Relaxed point defects in Ti4TaN4 (I4/m)

Each is one defect in a periodic cell, named by the atoms that it adds and removes. Nearby atoms may have rearranged, and its site needn't be the most stable one. Unless it was free, the lattice is the bulk crystal's, which may come from another functional.

Cu in place of one Ti atom (CuN32Ta8Ti31), relaxed in r2SCAN:
72
Lattice="-6.6821 6.6821 0 -6.6821 -6.6821 0 6.6821 0 8.5659" pbc="T T T"
Ta -6.68 -6.645 0
N -7.416 -4.691 0
Cu -4.782 -3.787 0
Ti -7.944 -2.705 0
N -6.044 -1.978 0
Ti -10.686 -1.349 0
Ti -4.05 -1.265 0
N -8.711 -0.692 0
N -2.036 -0.663 0
Ta -6.71 0.032 0
N -11.35 0.609 0
N -4.689 0.683 0
Ti -9.364 1.262 0
Ti -2.704 1.288 0
N -7.382 2.04 0
Ti -5.409 2.666 0
Ti -7.996 4.025 0
N -6.021 4.671 0
Ti -4.65 -5.997 2.12
N -7.998 -2.676 2.135
N -1.327 -2.663 2.148
Ti -6.003 -2.094 2.119
N -4.028 -1.317 2.134
Ti -8.736 -0.683 2.142
Ti -2.058 -0.671 2.14
Ti -4.649 0.677 2.143
N -9.36 1.314 2.135
N -2.673 1.313 2.142
Ti -7.376 2.045 2.145
Ti -0.669 2.045 2.11
N -5.376 2.667 2.135
Ta -3.342 3.334 2.14
Ti -6.012 4.638 2.136
N -4.025 5.364 2.141
N -5.373 -4.033 2.189
Ta -3.353 -3.341 2.165
Ti -2.676 -5.392 4.283
Ti -5.383 -4.016 4.31
Ti -1.282 -2.668 4.293
N -6.009 -2.022 4.281
N 0.673 -2.022 4.285
Ti -4.019 -1.298 4.283
N -8.708 -0.679 4.28
N -2.026 -0.679 4.286
Ta -6.685 0.003 4.279
Ta -0.003 0.003 4.287
N -4.665 0.675 4.284
N 2.017 0.675 4.282
Ti -2.676 1.29 4.283
N -7.36 2.022 4.29
N -0.678 2.022 4.276
Ti -5.383 2.666 4.256
Ti -1.282 4.014 4.273
Ti -4.019 5.384 4.283
N -2.673 -5.369 6.423
Ta -3.342 -3.348 6.426
N -1.316 -2.676 6.431
Ti 0.679 -2.094 6.447
Ti -6.012 -2.044 6.43
N -4.025 -1.318 6.425
N 2.654 -1.317 6.432
Ti -2.054 -0.683 6.424
Ti -4.65 0.685 6.446
Ti 2.033 0.677 6.423
N -2.678 1.314 6.431
Ti -0.694 2.045 6.421
N -5.373 2.65 6.377
N 1.306 2.667 6.431
Ta -3.353 3.341 6.401
N -1.327 4.02 6.418
Ti -2.058 6.011 6.426
Ti -0.669 -4.637 6.456

Cu in place of one Ta atom (CuN32Ta7Ti32), relaxed in r2SCAN:
72
Lattice="-6.6821 6.6821 0 -6.6821 -6.6821 0 6.6821 0 8.5659" pbc="T T T"
N -7.363 -4.64 0
Ti -5.402 -4.051 0
Ti -7.979 -2.611 0
N -6.015 -2.032 0
Ti -10.733 -1.281 0
Ti -4.071 -1.296 0
N -8.714 -0.667 0
N -2.042 -0.681 0
Ta -6.682 0 0
Cu 0 0 0
N -11.323 0.681 0
N -4.65 0.667 0
Ti -9.294 1.296 0
Ti -2.631 1.281 0
N -7.349 2.032 0
Ti -5.386 2.611 0
Ti -7.963 4.051 0
N -6.001 4.64 0
Ti -4.607 -5.999 2.089
N -5.366 -4.025 2.125
Ta -3.341 -3.341 2.138
N -1.316 -2.657 2.125
Ti -2.075 -0.683 2.089
N -2.657 1.316 2.125
Ti -0.683 2.075 2.089
Ta -3.341 3.341 2.138
Ti -5.999 4.607 2.089
N -4.025 5.366 2.125
N -7.999 -2.655 2.15
Ti -6.005 -2.049 2.153
N -4.027 -1.317 2.15
Ti -8.731 -0.677 2.153
Ti -4.633 0.677 2.153
N -9.338 1.317 2.15
Ti -7.359 2.049 2.153
N -5.365 2.655 2.15
Ta 0 0 4.198
Ti -2.665 -5.385 4.289
Ti -5.385 -4.017 4.277
Ti -1.297 -2.665 4.277
N -6.006 -2.025 4.298
N 0.676 -2.025 4.268
Ti -4.017 -1.297 4.289
N -8.707 -0.676 4.298
N -2.025 -0.676 4.268
N -4.657 0.676 4.298
N 2.025 0.676 4.268
Ti -2.665 1.297 4.277
N -7.358 2.025 4.298
N -0.676 2.025 4.268
Ti -5.385 2.665 4.289
Ti -1.297 4.017 4.289
Ti -4.017 5.385 4.277
Ta -6.682 0 4.368
N -2.657 -5.366 6.441
Ta -3.341 -3.341 6.428
N -1.317 -2.655 6.416
Ti 0.677 -2.049 6.413
N -4.025 -1.316 6.441
N 2.655 -1.317 6.416
Ti -2.049 -0.677 6.413
Ti 2.049 0.677 6.413
N -2.655 1.317 6.416
Ti -0.677 2.049 6.413
N -5.366 2.657 6.441
N 1.317 2.655 6.416
Ta -3.341 3.341 6.428
N -1.316 4.025 6.441
Ti -0.683 -4.607 6.477
Ti -5.999 -2.075 6.477
Ti -4.607 0.683 6.477
Ti -2.075 5.999 6.477

Cu in place of one N atom (CuN31Ta8Ti32), relaxed in r2SCAN:
72
Lattice="-6.6821 6.6821 0 -6.6821 -6.6821 0 6.6821 0 8.5659" pbc="T T T"
N -7.366 -4.671 0.001
Ti -5.353 -4.244 0.001
Ti -8.126 -2.701 0.002
Cu -5.92 -2.057 0.001
Ti -10.698 -1.307 0.001
Ti -3.855 -1.188 0.001
N -8.701 -0.678 0.001
N -1.97 -0.621 0.001
Ta -6.739 0.168 0.001
N -11.311 0.598 0.001
N -4.652 0.708 0.001
Ti -9.345 1.296 0.001
Ti -2.659 1.343 0.001
N -7.379 2.094 0.001
Ti -5.391 2.684 0.001
Ti -7.96 4.04 0.001
N -5.995 4.662 0.001
Ta -6.672 6.664 0.001
Ta -3.356 -3.327 2.077
N -1.327 -2.658 2.141
Ti -8.709 -0.679 2.138
Ti -4.656 0.68 2.14
Ti -0.671 2.062 2.14
N -5.366 2.675 2.148
Ti -6.011 4.64 2.141
N -4.006 5.357 2.148
Ti -4.629 -6.018 2.161
N -5.357 -4.034 2.167
N -7.999 -2.662 2.161
N -3.998 -1.301 2.161
Ti -2.045 -0.658 2.161
N -9.354 1.324 2.153
N -2.668 1.319 2.156
Ti -7.366 2.048 2.161
Ta -3.344 3.335 2.16
Ti -5.982 -2.066 2.309
N 0.677 -2.038 4.237
Ti -2.663 -5.385 4.275
Ti -5.389 -4.039 4.306
Ti -1.308 -2.671 4.266
N -6.005 -2.038 4.332
Ti -4.005 -1.282 4.291
N -8.705 -0.674 4.284
N -2.023 -0.674 4.284
Ta -6.683 0.003 4.293
Ta -0.001 0.003 4.276
N -4.649 0.676 4.287
N 2.033 0.676 4.281
Ti -2.663 1.298 4.293
N -7.362 2.025 4.283
N -0.68 2.025 4.285
Ti -5.389 2.643 4.263
Ti -1.308 4.011 4.302
Ti -4.005 5.4 4.278
Ti 0.7 -2.066 6.259
N -2.668 -5.363 6.412
Ti -0.671 -4.62 6.429
Ta -3.344 -3.347 6.409
N -1.317 -2.662 6.407
Ti -6.011 -2.043 6.427
N -4.006 -1.325 6.42
N 2.684 -1.301 6.408
Ti -2.026 -0.679 6.43
Ti -4.629 0.664 6.407
Ti 2.027 0.68 6.429
N -2.671 1.324 6.415
Ti -0.684 2.048 6.408
N -5.357 2.648 6.401
N 1.316 2.675 6.42
N -1.327 4.024 6.427
Ti -2.045 6.025 6.407
Ta -3.355 3.355 6.491
